Relaxed structures from a DFT study of interstitial H in amorphous Ga-Zn oxide (Ga:Zn = 1:1)

They can include metastable forms and reference structures, such as a clean host or a free molecule. Learned potentials proposed many of the starting structures, and made any amorphous part.

A periodic cell (Ga36HO90Zn36, charge +1), relaxed in r2SCAN:
163
Lattice="12.6413 0 0 0 12.6413 0 0 0 12.6413" pbc="T T T"
O 11.311 1.388 0.043
O 7.992 12.044 0.144
Ga 10.413 2.899 0.32
O 5.665 9.851 0.358
Zn 8.915 7.846 0.494
O 3.855 2.659 0.601
O 11.4 4.468 0.587
O 2.881 7.431 0.848
Ga 4.189 10.884 0.944
O 8.877 5.568 0.984
Ga 11.633 9.242 1.045
Zn 12.318 0.197 1.129
O 6.298 4.458 1.119
Zn 7.648 1.003 1.236
Zn 1.7 6.054 1.237
O 11.132 11.128 1.298
Zn 2.623 1.181 1.451
O 10.861 7.553 1.508
O 9.065 2.727 1.614
Zn 6.334 8.273 1.614
Zn 7.237 10.876 1.55
Ga 5.257 3.047 1.727
O 1.373 12.297 1.681
Ga 10.804 5.779 1.845
O 8.108 9.105 1.827
Ga 7.952 4.317 2.022
O 5.492 11.68 2.147
O 0.425 9.238 2.306
O 0.205 5.722 2.504
O 3.267 10.217 2.521
O 6.636 2.062 2.56
O 1.489 2.579 2.555
Zn 3.523 8.223 2.573
Ga 1.491 10.74 2.621
O 8.494 12.174 2.732
Ga 10.294 11.741 2.876
O 11.355 0.631 3.042
O 3.685 1.034 3.149
Zn 10.167 2.161 3.121
O 5.363 7.852 3.137
Ga 0.64 4.059 3.249
O 9.919 4.92 3.24
O 4.427 3.627 3.366
Zn 0.567 7.599 3.425
Zn 9.002 9.04 3.546
O 7.24 4.822 3.655
Ga 4.702 12.278 3.66
O 2.432 7.139 3.774
Ga 2.869 2.569 3.881
O 10.484 10.28 3.909
O 11.817 3.173 4.08
Ga 7.083 1.804 4.295
O 9.674 7.512 4.447
O 0.96 11.255 4.394
Zn 7.656 11.488 4.37
Zn 12.604 1.3 4.479
O 2.012 4.234 4.525
Ga 5.672 4.37 4.542
Zn 8.472 6.005 4.51
O 7.344 9.656 4.502
O 8.914 1.831 4.557
Ga 6.146 8.32 4.739
O 6.217 0.185 4.795
Ga 10.724 4.464 4.835
Ga 2.946 5.799 4.877
Zn 12.058 10.198 4.951
O 1.913 1.461 5.232
O 0.041 8.332 5.19
O 3.87 11.688 5.304
O 11.775 5.848 5.407
O 6.379 2.954 5.541
O 4.687 5.602 5.452
Ga 2.071 12.211 5.5
O 7.19 6.989 5.647
Ga 10.995 7.592 5.672
O 8.953 11.807 5.758
Ga 9.677 0.843 5.929
O 11.491 0.808 6.026
O 9.323 4.415 6.073
O 4.998 8.437 6.159
Zn 5.303 0.08 6.489
O 2.162 6.245 6.554
Zn 1.537 8.188 6.564
Zn 4.203 10.055 6.588
O 10.872 9.544 6.689
Zn 7.756 3.124 6.933
Zn 0.306 5.764 6.928
Zn 5.439 6.699 7.003
Ga 9.255 10.503 6.976
Zn 2.542 1.934 7.192
O 9.961 6.98 7.222
Ga 8.175 7.509 7.153
O 2.407 9.746 7.153
O 1.398 12.365 7.211
O 8.831 1.585 7.372
O 3.563 3.575 7.4
O 7.976 9.279 7.529
Ga 10.154 5.168 7.58
Zn 12.373 0.964 7.701
O 4.317 1.023 7.834
O 11.833 4.459 7.826
Ga 3.012 5.189 7.917
O 5.353 11.139 7.872
O 0.183 7.564 7.962
O 7.086 6.547 8.278
Ga 11.734 9.028 8.285
O 1.042 2.17 8.353
Ga 1.705 10.945 8.353
O 6.622 3.507 8.478
O 9.339 11.488 8.509
O 4.31 6.275 8.572
Zn 4.822 2.853 8.729
Zn 6.505 9.766 8.736
Ga 9.263 0.627 8.902
Ga 0.445 3.705 9.021
O 9.219 4.554 9.008
O 0.146 10.349 9.037
O 1.627 5.112 9.14
Ga 4.474 12.28 9.093
O 10.977 1.384 9.209
Ga 7.379 5.004 9.166
Zn 0.969 6.924 9.698
O 10.591 8.778 9.655
O 2.853 11.606 9.668
Zn 10.368 3.178 9.806
O 5.383 8.608 9.997
Ga 4.077 7.319 10.063
Zn 9.406 10.27 10.076
O 8.157 1.075 10.242
O 2.413 7.949 10.366
O 7.45 10.225 10.497
O 5.388 0.12 10.556
O 4.142 2.772 10.571
O 12.165 3.547 10.595
Zn 11.672 0.664 10.903
Zn 12.308 10.617 10.948
O 10.618 11.612 10.924
O 7.21 4.805 11.007
O 12.267 6.494 11.034
Zn 7.18 12.215 11.036
Zn 7.49 2.655 11.125
Ga 11.018 7.894 11.24
O 9.477 6.858 11.355
O 0.639 12.284 11.437
O 9.385 3.445 11.524
Ga 6.363 9.037 11.492
Ga 2.381 11.819 11.514
O 4.25 6.076 11.599
Ga 4.735 1.463 11.803
Zn 3.227 3.971 11.755
Ga 12.577 4.857 11.812
Ga 8.896 5.246 11.771
O 12.635 9.019 12.049
Zn 1.962 8.6 12.177
H 3.746 6.564 12.329
O 10.096 9.244 12.345
Zn 6.046 5.734 12.35
O 2.869 10.288 12.374
O 6.411 1.873 12.509
O 1.642 4.758 12.457
O 6.858 7.522 12.49
O 3.618 0.1 12.607
Zn 9.713 11.239 12.571

A periodic cell (Ga36HO90Zn36, charge +1), relaxed in HSE06:
163
Lattice="12.6413 0 0 0 12.6413 0 0 0 12.6413" pbc="T T T"
O 11.33 1.412 0.057
O 7.995 12.045 0.155
Ga 10.409 2.909 0.319
O 5.669 9.85 0.358
Zn 8.927 7.849 0.494
O 3.871 2.651 0.611
O 11.393 4.477 0.573
O 2.872 7.422 0.839
Ga 4.188 10.868 0.944
O 8.879 5.565 0.982
Ga 11.634 9.246 1.045
O 6.299 4.457 1.117
Zn 12.29 0.217 1.188
Zn 7.637 1.009 1.231
Zn 1.705 6.035 1.227
O 11.119 11.129 1.32
Zn 2.628 1.166 1.45
O 10.874 7.55 1.502
O 9.069 2.737 1.616
Zn 6.35 8.283 1.613
Zn 7.235 10.88 1.559
Ga 5.258 3.057 1.736
O 1.361 12.291 1.665
Ga 10.808 5.78 1.838
O 8.118 9.109 1.827
Ga 7.951 4.325 2.017
O 5.473 11.664 2.156
O 0.405 9.25 2.325
O 1.494 2.587 2.546
O 0.209 5.708 2.499
O 3.251 10.197 2.498
O 6.627 2.058 2.561
Zn 3.522 8.205 2.566
Ga 1.491 10.742 2.611
O 8.48 12.168 2.746
Ga 10.273 11.743 2.889
O 11.333 0.633 3.059
Zn 10.154 2.177 3.138
O 5.366 7.849 3.127
O 3.675 1.03 3.155
Ga 0.644 4.055 3.248
O 9.936 4.922 3.234
O 4.432 3.618 3.372
Zn 0.568 7.595 3.429
O 7.241 4.82 3.647
Zn 8.996 9.037 3.558
Ga 4.706 12.29 3.663
O 2.428 7.117 3.759
Ga 2.863 2.566 3.872
O 10.464 10.298 3.934
O 11.822 3.183 4.086
Ga 7.08 1.804 4.292
O 0.972 11.264 4.383
Zn 7.654 11.489 4.396
Zn 12.586 1.315 4.508
O 2.018 4.229 4.514
Ga 5.676 4.37 4.536
Zn 8.476 5.982 4.54
O 9.671 7.505 4.453
O 7.323 9.658 4.48
O 8.904 1.814 4.566
Ga 6.142 8.315 4.728
O 6.21 0.193 4.796
Ga 10.745 4.49 4.828
Ga 2.943 5.793 4.874
Zn 12.071 10.19 4.911
O 1.913 1.461 5.229
O 0.035 8.336 5.191
O 3.867 11.691 5.297
O 4.683 5.593 5.443
O 11.779 5.868 5.416
O 6.391 2.962 5.533
Ga 2.073 12.214 5.497
O 7.189 6.998 5.644
Ga 10.985 7.605 5.679
O 8.941 11.805 5.787
Ga 9.667 0.838 5.939
O 11.476 0.814 6.041
O 9.332 4.431 6.045
O 4.997 8.439 6.143
Zn 5.294 0.063 6.492
O 2.161 6.246 6.542
Zn 1.532 8.191 6.564
Zn 4.199 10.048 6.591
O 10.863 9.524 6.698
Zn 0.298 5.78 6.946
Zn 7.731 3.093 6.958
Zn 5.432 6.705 6.992
Ga 9.263 10.495 6.988
Zn 2.542 1.946 7.189
O 9.947 6.976 7.221
Ga 8.166 7.511 7.152
O 2.405 9.748 7.152
O 1.395 12.357 7.204
O 8.834 1.577 7.385
O 3.56 3.585 7.418
O 7.975 9.279 7.53
Ga 10.143 5.166 7.563
Zn 12.372 0.952 7.714
O 4.315 1.021 7.834
O 11.817 4.459 7.817
Ga 3.009 5.201 7.908
O 5.35 11.137 7.873
O 0.185 7.571 7.965
O 1.032 2.182 8.333
O 7.082 6.535 8.264
Ga 11.735 9.028 8.287
Ga 1.708 10.945 8.35
O 6.616 3.506 8.503
O 9.362 11.481 8.515
O 4.297 6.291 8.563
Zn 4.811 2.85 8.739
Zn 6.513 9.774 8.747
Ga 9.277 0.614 8.911
Ga 0.434 3.711 9.001
O 9.21 4.541 8.982
O 0.15 10.347 9.024
O 1.605 5.122 9.101
Ga 4.475 12.283 9.091
O 10.978 1.379 9.223
Ga 7.382 5.007 9.165
Zn 0.978 6.928 9.701
O 10.611 8.778 9.668
O 2.862 11.601 9.656
Zn 10.37 3.184 9.8
O 5.396 8.604 10.004
Ga 4.086 7.323 10.062
Zn 9.418 10.264 10.084
O 8.16 1.067 10.233
O 2.425 7.949 10.362
O 7.457 10.225 10.506
O 5.388 0.111 10.554
O 4.13 2.75 10.58
O 12.165 3.565 10.577
Zn 11.682 0.662 10.927
Zn 12.311 10.621 10.937
O 10.617 11.615 10.938
O 7.224 4.82 11.002
Zn 7.183 12.219 11.044
Zn 7.499 2.652 11.111
O 12.29 6.506 11.052
Ga 11.032 7.895 11.252
O 9.504 6.848 11.362
O 0.659 12.28 11.387
O 9.388 3.451 11.521
Ga 6.37 9.038 11.496
Ga 2.392 11.822 11.501
O 4.263 6.091 11.593
Ga 4.742 1.452 11.804
Zn 3.212 3.928 11.774
Ga 12.574 4.858 11.805
Ga 8.9 5.249 11.775
O 12.639 9.031 12.057
Zn 1.973 8.608 12.17
Zn 6.052 5.74 12.344
H 3.75 6.571 12.313
O 10.107 9.244 12.347
O 1.635 4.741 12.45
O 2.883 10.295 12.358
O 6.419 1.869 12.491
O 6.871 7.527 12.488
O 3.618 0.102 12.599
Zn 9.717 11.239 12.582

A periodic cell (Ga36HO90Zn36, charge +1), relaxed in r2SCAN:
163
Lattice="12.6413 0 0 0 12.6413 0 0 0 12.6413" pbc="T T T"
Zn 2.655 6.384 0.034
O 11.268 1.394 0.071
O 7.981 12.035 0.146
Ga 10.431 2.946 0.346
O 5.631 9.827 0.37
Zn 8.868 7.83 0.484
O 3.904 2.667 0.567
O 11.449 4.482 0.65
Ga 4.199 10.936 0.912
O 8.906 5.61 0.975
Ga 11.528 9.257 0.987
O 6.376 4.436 1.148
Zn 12.278 0.251 1.179
Zn 7.652 0.992 1.238
O 2.416 7.838 1.166
O 11.132 11.113 1.296
Zn 2.627 1.239 1.413
O 10.802 7.613 1.514
Zn 7.237 10.86 1.55
O 9.069 2.739 1.625
Zn 6.292 8.266 1.635
O 1.349 12.341 1.635
Ga 5.307 3.033 1.703
H 1.256 8.646 1.701
O 8.075 9.086 1.835
Ga 10.826 5.825 1.902
Ga 8.027 4.37 2.08
O 5.511 11.72 2.104
O 0.546 9.219 2.206
O 1.467 2.594 2.501
O 6.615 1.987 2.561
O 3.288 10.36 2.56
Ga 1.515 10.861 2.649
O 12.599 5.75 2.708
O 8.501 12.129 2.738
Zn 3.479 8.328 2.779
Ga 10.29 11.702 2.899
O 11.344 0.597 3.07
Zn 10.148 2.131 3.122
Ga 0.625 4.102 3.135
O 3.606 0.99 3.15
O 9.832 4.917 3.231
O 5.322 7.886 3.179
O 4.438 3.577 3.347
Zn 0.561 7.38 3.527
Zn 9.006 8.989 3.532
Ga 4.66 12.242 3.62
O 7.204 4.822 3.686
Ga 2.844 2.585 3.841
O 10.545 10.188 3.834
O 11.798 3.175 4.028
O 2.422 7.389 4.15
Ga 7.058 1.757 4.293
O 2.015 4.297 4.403
O 0.924 11.255 4.394
Zn 7.646 11.452 4.374
Zn 12.577 1.359 4.505
Ga 5.645 4.324 4.55
O 9.644 7.461 4.457
O 7.37 9.616 4.527
O 8.891 1.795 4.554
Zn 8.431 5.96 4.603
O 6.197 0.127 4.776
Ga 10.715 4.465 4.79
Ga 6.15 8.307 4.784
Ga 2.941 5.807 4.918
Zn 12.029 10.188 5.012
O 1.877 1.5 5.213
O 12.614 8.304 5.167
O 3.837 11.675 5.288
O 6.356 2.904 5.538
O 4.681 5.575 5.464
O 11.697 5.809 5.544
Ga 2.058 12.253 5.463
O 7.166 6.975 5.716
Ga 10.948 7.573 5.694
O 9.01 11.756 5.716
Ga 9.66 0.82 5.929
O 11.476 0.828 6.043
O 9.307 4.397 6.053
O 4.994 8.431 6.194
Zn 1.585 8.137 6.406
Zn 5.287 0.035 6.465
O 2.135 6.166 6.595
Zn 4.155 10.038 6.583
O 10.868 9.549 6.696
Zn 7.771 3.128 6.896
Zn 0.288 5.747 7.022
Zn 5.423 6.681 7.031
Ga 9.238 10.498 7
O 2.352 9.726 7.117
Zn 2.519 1.88 7.235
Ga 8.153 7.507 7.222
O 1.413 12.404 7.183
O 9.935 6.981 7.26
O 8.793 1.551 7.361
O 3.54 3.525 7.39
Ga 10.16 5.153 7.55
O 7.959 9.282 7.561
Zn 12.336 1.011 7.717
O 4.331 0.984 7.818
O 11.814 4.427 7.915
Ga 3.004 5.132 7.937
O 5.33 11.091 7.867
O 0.234 7.578 7.979
Ga 11.764 9.026 8.274
Ga 1.697 10.965 8.303
O 1.035 2.143 8.422
O 6.613 3.546 8.405
O 7.053 6.577 8.353
O 9.319 11.501 8.518
O 4.278 6.251 8.576
Zn 4.863 2.809 8.663
Zn 6.45 9.71 8.756
Ga 9.249 0.644 8.914
O 9.205 4.553 8.979
O 0.153 10.367 9.019
Ga 0.448 3.68 9.102
Ga 4.486 12.254 9.087
O 10.95 1.425 9.22
Ga 7.375 4.997 9.169
O 1.618 5.091 9.158
O 10.595 8.804 9.628
O 2.84 11.612 9.632
Zn 0.953 6.902 9.706
Zn 10.389 3.243 9.813
O 5.325 8.546 10.044
Zn 9.379 10.268 10.082
O 8.124 1.076 10.241
Ga 4.141 7.137 10.177
O 4.172 2.644 10.49
O 7.418 10.185 10.499
O 5.382 0.02 10.582
O 12.169 3.559 10.677
O 2.435 7.65 10.665
Zn 11.653 0.727 10.92
Zn 12.266 10.693 10.896
O 10.579 11.665 10.91
O 7.214 4.766 11.007
Zn 7.193 12.185 11.025
O 12.249 6.517 11.071
Zn 7.525 2.662 11.157
Ga 10.961 7.888 11.199
O 9.42 6.868 11.297
O 0.63 12.339 11.378
O 9.41 3.468 11.54
Ga 6.334 9.006 11.509
Ga 2.373 11.907 11.467
Zn 3.328 3.904 11.642
O 4.277 5.86 11.602
Ga 4.776 1.427 11.785
Ga 8.88 5.257 11.774
Ga 12.622 4.895 11.883
O 12.563 9.103 12.019
Zn 1.861 8.823 12.108
O 1.742 4.766 12.32
O 10.018 9.255 12.292
O 2.884 10.379 12.323
Zn 6.027 5.681 12.376
O 6.428 1.861 12.51
O 6.819 7.493 12.52
O 3.609 0.135 12.603
Zn 9.709 11.277 12.565

A periodic cell (Ga36HO90Zn36, charge +1), relaxed in HSE06:
163
Lattice="12.6413 0 0 0 12.6413 0 0 0 12.6413" pbc="T T T"
Zn 2.66 6.387 0.008
O 11.291 1.418 0.086
O 7.983 12.031 0.156
Ga 10.432 2.957 0.346
O 5.631 9.825 0.372
Zn 8.878 7.831 0.483
O 3.919 2.664 0.576
O 11.447 4.492 0.64
Ga 4.196 10.922 0.916
O 8.907 5.605 0.971
Ga 11.532 9.257 0.978
O 6.378 4.432 1.144
Zn 12.259 0.263 1.226
Zn 7.632 0.992 1.231
O 2.397 7.827 1.157
O 11.121 11.105 1.315
Zn 2.63 1.23 1.411
O 10.817 7.609 1.501
O 9.078 2.751 1.628
Zn 6.305 8.271 1.634
Zn 7.235 10.86 1.558
O 1.339 12.336 1.628
Ga 5.303 3.046 1.717
H 1.249 8.647 1.699
O 8.083 9.083 1.832
Ga 10.831 5.825 1.898
Ga 8.026 4.373 2.072
O 5.494 11.707 2.112
O 0.545 9.222 2.196
O 1.471 2.604 2.494
O 3.273 10.338 2.539
O 6.608 1.988 2.562
Ga 1.516 10.859 2.64
O 12.591 5.737 2.72
Zn 3.473 8.308 2.765
O 8.491 12.117 2.751
Ga 10.275 11.7 2.907
O 11.325 0.594 3.085
Zn 10.136 2.135 3.136
Ga 0.627 4.098 3.141
O 3.603 0.994 3.152
O 9.84 4.925 3.228
O 5.32 7.878 3.166
O 4.441 3.573 3.357
Zn 0.564 7.372 3.527
Zn 8.998 8.991 3.544
Ga 4.67 12.263 3.624
O 7.203 4.826 3.673
Ga 2.838 2.584 3.832
O 10.527 10.204 3.862
O 11.797 3.182 4.034
O 2.422 7.366 4.133
Ga 7.057 1.761 4.29
O 2.02 4.29 4.398
O 0.935 11.252 4.386
Zn 7.645 11.456 4.399
Zn 12.559 1.372 4.532
Ga 5.651 4.33 4.546
O 9.644 7.46 4.461
O 7.342 9.621 4.497
O 8.884 1.776 4.562
Zn 8.432 5.952 4.61
O 6.193 0.138 4.779
Ga 10.726 4.485 4.782
Ga 6.141 8.302 4.769
Ga 2.939 5.799 4.916
Zn 12.038 10.178 4.995
O 1.876 1.495 5.207
O 12.611 8.3 5.17
O 3.837 11.679 5.279
O 6.373 2.917 5.528
O 4.677 5.568 5.459
Ga 2.06 12.252 5.458
O 11.694 5.818 5.561
O 7.167 6.986 5.704
Ga 10.941 7.578 5.697
O 8.997 11.753 5.746
Ga 9.652 0.813 5.94
O 9.316 4.402 6.036
O 11.463 0.828 6.057
O 4.994 8.433 6.179
Zn 1.577 8.134 6.417
Zn 5.279 0.021 6.469
O 2.131 6.163 6.585
Zn 4.153 10.032 6.587
O 10.866 9.535 6.704
Zn 7.763 3.109 6.913
Zn 0.281 5.756 7.043
Zn 5.414 6.688 7.023
Ga 9.248 10.49 7.015
O 2.353 9.724 7.119
Zn 2.521 1.891 7.232
Ga 8.145 7.509 7.213
O 1.411 12.395 7.174
O 9.921 6.978 7.253
O 8.797 1.542 7.373
O 3.538 3.534 7.409
Ga 10.154 5.153 7.535
O 7.96 9.281 7.559
Zn 12.332 1.001 7.731
O 4.329 0.983 7.818
O 11.8 4.426 7.917
Ga 3 5.143 7.931
O 5.326 11.092 7.869
O 0.237 7.583 7.989
O 7.049 6.564 8.332
Ga 11.766 9.025 8.276
Ga 1.7 10.965 8.299
O 1.027 2.155 8.4
O 6.613 3.544 8.421
O 9.34 11.494 8.525
O 4.26 6.27 8.57
Zn 4.857 2.809 8.674
Zn 6.458 9.72 8.766
Ga 9.261 0.633 8.922
O 9.2 4.546 8.959
O 0.156 10.366 9.006
Ga 0.442 3.682 9.09
O 1.599 5.101 9.126
Ga 4.485 12.258 9.084
O 10.951 1.421 9.235
Ga 7.381 4.999 9.164
O 10.608 8.803 9.635
O 2.846 11.608 9.622
Zn 0.961 6.905 9.717
Zn 10.395 3.252 9.806
O 5.333 8.541 10.052
Zn 9.386 10.262 10.092
O 8.127 1.069 10.234
Ga 4.147 7.139 10.177
O 4.168 2.639 10.499
O 7.419 10.185 10.507
O 5.377 0.019 10.578
O 12.174 3.574 10.666
O 2.446 7.643 10.682
Zn 11.66 0.726 10.942
Zn 12.266 10.698 10.883
O 10.577 11.667 10.924
O 7.23 4.776 11
Zn 7.188 12.193 11.036
Zn 7.534 2.659 11.145
O 12.261 6.526 11.083
Ga 10.968 7.886 11.203
O 9.438 6.86 11.301
O 0.646 12.335 11.338
O 9.417 3.473 11.538
Ga 6.336 9.008 11.513
Ga 2.383 11.911 11.456
O 4.289 5.86 11.595
Zn 3.334 3.895 11.663
Ga 4.778 1.425 11.784
Ga 8.887 5.257 11.775
Ga 12.624 4.897 11.88
O 12.566 9.115 12.017
Zn 1.864 8.835 12.118
O 1.741 4.766 12.311
O 10.027 9.252 12.289
O 2.898 10.387 12.307
Zn 6.04 5.683 12.368
O 6.436 1.852 12.489
O 6.826 7.497 12.515
O 3.604 0.142 12.592
Zn 9.712 11.274 12.575

A periodic cell (Ga36HO90Zn36, charge +1), relaxed in r2SCAN:
163
Lattice="12.6413 0 0 0 12.6413 0 0 0 12.6413" pbc="T T T"
O 11.272 1.397 0.069
O 7.975 12.04 0.154
Ga 10.434 2.95 0.329
O 5.651 9.861 0.345
O 3.919 2.607 0.545
Zn 8.883 7.85 0.467
O 11.463 4.471 0.669
O 8.91 5.615 0.947
Ga 4.225 10.955 0.867
Ga 11.542 9.28 1.021
Zn 12.298 0.238 1.149
O 6.39 4.399 1.136
Zn 7.705 1.024 1.235
O 2.473 7.566 1.2
O 11.102 11.162 1.285
Zn 2.608 1.241 1.396
O 10.771 7.606 1.451
O 9.05 2.725 1.612
Zn 6.306 8.276 1.623
Zn 7.242 10.878 1.564
Ga 5.308 3.009 1.698
O 1.367 12.33 1.677
O 8.075 9.099 1.823
Ga 10.844 5.841 1.901
Ga 8.047 4.398 2.057
O 5.423 11.579 2.213
O 0.344 9.29 2.275
O 1.476 2.64 2.451
O 6.522 1.853 2.595
O 3.151 10.15 2.595
Ga 1.325 10.794 2.626
O 12.59 5.799 2.73
Zn 3.5 8.004 2.715
O 8.482 12.165 2.742
Ga 10.281 11.736 2.886
O 11.363 0.609 3.068
O 3.627 1.07 3.112
Zn 10.203 2.165 3.089
Ga 0.62 4.142 3.094
O 9.839 4.9 3.207
O 5.35 7.877 3.171
O 4.443 3.618 3.319
Zn 0.64 7.569 3.253
H 3.587 10.423 3.42
Zn 9.008 8.988 3.52
Ga 4.861 12.543 3.636
O 7.214 4.816 3.663
Ga 2.828 2.637 3.814
O 10.471 10.251 3.879
O 11.816 3.188 4.006
O 2.399 7.404 4.213
Ga 7.141 1.845 4.303
O 1.999 4.305 4.383
O 9.654 7.445 4.417
O 0.936 11.255 4.416
Zn 7.696 11.459 4.397
Zn 12.6 1.363 4.494
O 8.96 1.837 4.543
Ga 5.641 4.36 4.53
O 7.367 9.633 4.504
Zn 8.438 5.949 4.603
O 6.296 0.204 4.847
Ga 10.719 4.459 4.775
Ga 6.166 8.316 4.78
Ga 2.902 5.798 4.944
Zn 12.025 10.158 4.965
O 12.605 8.283 5.113
O 1.885 1.511 5.159
O 3.899 11.68 5.157
Ga 2.118 12.273 5.405
O 6.386 2.965 5.53
O 4.661 5.583 5.459
O 11.66 5.771 5.622
Ga 10.966 7.554 5.648
O 7.172 6.976 5.699
O 9.007 11.796 5.762
Ga 9.686 0.848 5.937
O 9.298 4.406 6.032
O 11.504 0.848 6.052
O 5.001 8.439 6.177
Zn 1.589 8.135 6.289
Zn 5.331 12.621 6.499
O 2.124 6.141 6.615
Zn 4.149 10.032 6.581
O 10.883 9.565 6.695
Zn 7.79 3.164 6.914
Zn 5.412 6.69 7.023
Ga 9.267 10.508 7.014
Zn 0.284 5.776 7.084
O 2.338 9.731 7.062
O 9.937 7.006 7.239
Ga 8.159 7.517 7.205
O 1.592 12.46 7.167
Zn 2.524 1.811 7.285
O 8.814 1.582 7.364
O 3.518 3.488 7.418
Ga 10.184 5.176 7.51
O 7.963 9.293 7.533
Zn 12.304 1.091 7.729
O 4.378 0.954 7.838
Ga 3.003 5.112 7.946
O 5.32 11.065 7.869
O 11.812 4.417 7.953
O 0.279 7.599 8.005
O 7.046 6.599 8.338
Ga 11.797 9.041 8.258
Ga 1.722 10.979 8.268
O 6.611 3.565 8.406
O 1.036 2.13 8.472
O 9.293 11.503 8.54
O 4.257 6.272 8.555
Zn 4.883 2.787 8.651
Zn 6.469 9.69 8.749
Ga 9.244 0.65 8.916
O 9.203 4.575 8.936
O 0.153 10.436 8.972
Ga 0.461 3.687 9.131
Ga 4.487 12.227 9.111
O 10.938 1.437 9.229
Ga 7.379 5.021 9.156
O 1.625 5.099 9.179
O 10.657 8.821 9.642
Zn 0.991 6.938 9.747
O 2.852 11.55 9.664
Zn 10.393 3.277 9.78
O 5.323 8.544 10.037
Zn 9.405 10.25 10.094
O 8.104 1.08 10.232
Ga 4.138 7.131 10.174
O 4.187 2.55 10.469
O 7.436 10.165 10.49
O 5.394 12.589 10.611
O 12.154 3.545 10.688
O 2.457 7.625 10.785
Zn 11.667 0.728 10.917
Zn 12.274 10.676 10.874
O 10.598 11.676 10.899
O 7.238 4.772 10.992
Zn 7.225 12.161 11.015
O 12.271 6.506 11.094
Zn 7.53 2.672 11.154
Ga 10.997 7.899 11.226
O 9.435 6.891 11.274
O 0.637 12.319 11.427
O 9.42 3.479 11.524
O 4.332 5.758 11.504
Ga 6.343 8.998 11.495
Ga 2.362 11.814 11.498
Zn 3.322 3.81 11.586
Ga 8.904 5.275 11.748
Ga 4.806 1.373 11.789
Ga 12.631 4.875 11.889
O 12.554 9.098 12.023
O 1.751 4.658 12.273
O 10.015 9.286 12.282
Zn 6.042 5.656 12.362
Zn 1.791 8.708 12.401
O 6.447 1.853 12.517
O 6.804 7.488 12.516
O 2.809 10.319 12.469
Zn 9.708 11.291 12.546
O 3.64 0.055 12.616
Zn 2.728 6.26 12.571
